Relaxed structures: I4/mmm Pt2Si(100) on F-43m CdSe(100)

3 cells of Pt2Si(100) on 4 of CdSe(100), with [001] along [001]; the film is strained by +3.5% and +2.6% in the plane and −3.9% along its normal. The learned potential PET-MAD placed the film on the substrate, for up to three pairs of terminations. DFT then relaxed up to 6 Å on each side of the interface, with the rest of the substrate held and the rest of the film rigid, and the same atoms of each slab alone.

The strained slab of I4/mmm Pt2Si(100) alone (36 Pt and 18 Si atoms), relaxed in r2SCAN+rVV10:
54
Lattice="4.3211 4.3211 0 -8.6421 8.6421 0 0 0 22.4" pbc="T T F"
Si -0.426 4.957 6.449
Si -3.307 7.838 6.449
Si -6.187 10.719 6.449
Pt 0.057 2.559 6.56
Pt 1.971 4.474 6.56
Pt -2.823 5.44 6.56
Pt -0.909 7.354 6.56
Pt -5.704 8.321 6.56
Pt -3.79 10.235 6.56
Si -1.146 1.356 8.275
Si -4.027 4.237 8.275
Si -6.908 7.117 8.275
Pt -1.546 3.837 8.389
Pt 0.694 6.077 8.389
Pt -4.427 6.717 8.389
Pt -2.187 8.958 8.389
Pt -7.308 9.598 8.389
Pt -5.067 11.839 8.389
Pt -0.058 2.444 10.245
Pt 2.086 4.588 10.245
Si -0.427 4.956 10.244
Pt -2.939 5.325 10.245
Pt -0.795 7.468 10.245
Si -3.307 7.837 10.244
Pt -5.819 8.206 10.245
Pt -3.676 10.349 10.245
Si -6.188 10.717 10.244
Si -1.147 1.356 12.148
Pt -1.524 3.859 12.141
Si -4.028 4.237 12.148
Pt 0.669 6.052 12.14
Pt -4.405 6.74 12.141
Si -6.908 7.118 12.148
Pt -2.211 8.932 12.14
Pt -7.285 9.62 12.141
Pt -5.092 11.813 12.14
Pt -0.017 2.486 13.996
Pt 2.045 4.547 13.995
Pt -2.897 5.367 13.996
Pt -0.835 7.428 13.995
Pt -5.778 8.247 13.996
Pt -3.716 10.309 13.995
Si -0.426 4.958 14.125
Si -3.307 7.839 14.125
Si -6.188 10.72 14.125
Pt -1.619 3.765 15.822
Pt 0.767 6.149 15.823
Pt -4.5 6.645 15.822
Pt -2.114 9.03 15.823
Pt -7.381 9.526 15.822
Pt -4.994 11.911 15.823
Si -1.146 1.357 15.894
Si -4.027 4.238 15.894
Si -6.907 7.119 15.894

The interface (32 Cd, 36 Pt, 32 Se and 18 Si atoms), relaxed in r2SCAN+rVV10:
118
Lattice="4.3211 4.3211 0 -8.6421 8.6421 0 0 0 48" pbc="T T F"
Cd 4.313 4.314 7.258
Cd -0.008 8.635 7.258
Se -1.884 4.318 7.376
Se 1.869 4.32 7.376
Se -6.206 8.639 7.376
Se -2.452 8.641 7.376
Cd 2.156 2.158 8.932
Cd -2.165 6.479 8.932
Cd 2.156 6.48 8.935
Cd -2.165 10.801 8.935
Se -0.004 2.148 10.483
Se -4.325 6.469 10.483
Se -0.006 6.495 10.483
Se -4.327 10.816 10.483
Cd 0 0 12
Cd -4.321 4.321 12
Cd 0 4.321 12
Cd -4.321 8.642 12
Se -2.16 4.321 13.527
Se 2.16 4.321 13.527
Se -6.482 8.642 13.527
Se -2.161 8.642 13.527
Cd -2.16 2.16 15.055
Cd 2.16 2.16 15.055
Cd -6.482 6.482 15.055
Cd -2.16 6.482 15.055
Se 0 2.16 16.583
Se -4.321 6.482 16.583
Se 0 6.482 16.583
Se -4.321 10.803 16.583
Cd 0 0 18.111
Cd -4.321 4.321 18.111
Cd 0 4.321 18.111
Cd -4.321 8.642 18.111
Se -2.16 4.321 19.638
Se 2.16 4.321 19.638
Se -6.482 8.642 19.638
Se -2.161 8.642 19.638
Cd -2.16 2.16 21.166
Cd 2.161 2.161 21.166
Cd -6.482 6.482 21.166
Cd -2.16 6.482 21.166
Se 0 2.16 22.694
Se -4.321 6.482 22.694
Se 0 6.482 22.694
Se -4.321 10.803 22.694
Cd 0 0 24.222
Cd -4.321 4.321 24.222
Cd 0 4.321 24.222
Cd -4.321 8.642 24.222
Se -2.158 4.137 25.693
Se -2.17 8.653 25.694
Se 2.155 4.308 25.789
Se -6.46 8.577 25.804
Cd -2.13 6.374 26.99
Cd -6.468 10.757 27.317
Cd -6.368 6.384 27.351
Cd 2.06 6.378 27.451
Se -0.022 2.449 28.745
Se -0.221 7.005 28.69
Se -4.07 6.035 28.764
Se -4.251 10.969 28.769
Cd -4.279 8.421 29.565
Cd -0.508 4.817 30.07
Pt -3.1 5.185 31.241
Pt -0.278 2.377 31.288
Pt -0.95 7.55 31.252
Pt -3.77 10.363 31.319
Si -2.769 2.784 31.434
Si -8.538 8.566 31.439
Si -1.332 9.958 31.397
Pt 2.032 4.744 31.468
Pt -6.185 8.017 31.519
Si -2.059 6.386 33.114
Si -4.924 9.253 33.146
Si 0.84 3.505 33.153
Pt -1.653 3.89 33.239
Pt -4.489 6.731 33.23
Pt -2.442 8.856 33.227
Pt 0.383 6.005 33.259
Pt -7.437 9.703 33.281
Pt -5.315 11.717 33.254
Pt -0.283 2.423 35.113
Pt 1.915 4.591 35.099
Pt -3.128 5.28 35.107
Si -5.641 5.661 35.117
Si 1.536 7.1 35.129
Pt -0.976 7.484 35.106
Pt -6.012 8.165 35.087
Si -8.534 8.534 35.122
Pt -3.826 10.336 35.102
Si 0.827 3.501 37.011
Pt -1.677 3.875 37.003
Pt 0.45 6.003 37.004
Si -2.053 6.381 37.011
Pt -4.558 6.756 37.003
Pt -2.43 8.884 37.004
Si -4.934 9.262 37.011
Pt -7.439 9.636 37.003
Pt -5.311 11.765 37.004
Pt -0.301 2.37 38.858
Pt 1.958 4.63 38.859
Pt -3.182 5.251 38.858
Pt -0.923 7.511 38.859
Pt -6.063 8.132 38.858
Pt -3.804 10.392 38.859
Si -2.773 2.782 38.988
Si -5.653 5.662 38.988
Si -8.534 8.543 38.988
Pt -1.58 3.972 40.686
Pt 0.355 5.909 40.685
Pt -4.46 6.853 40.686
Pt -2.526 8.79 40.685
Pt -7.341 9.734 40.686
Pt -5.406 11.67 40.685
Si 0.828 3.502 40.757
Si -2.052 6.382 40.757
Si -4.933 9.263 40.757
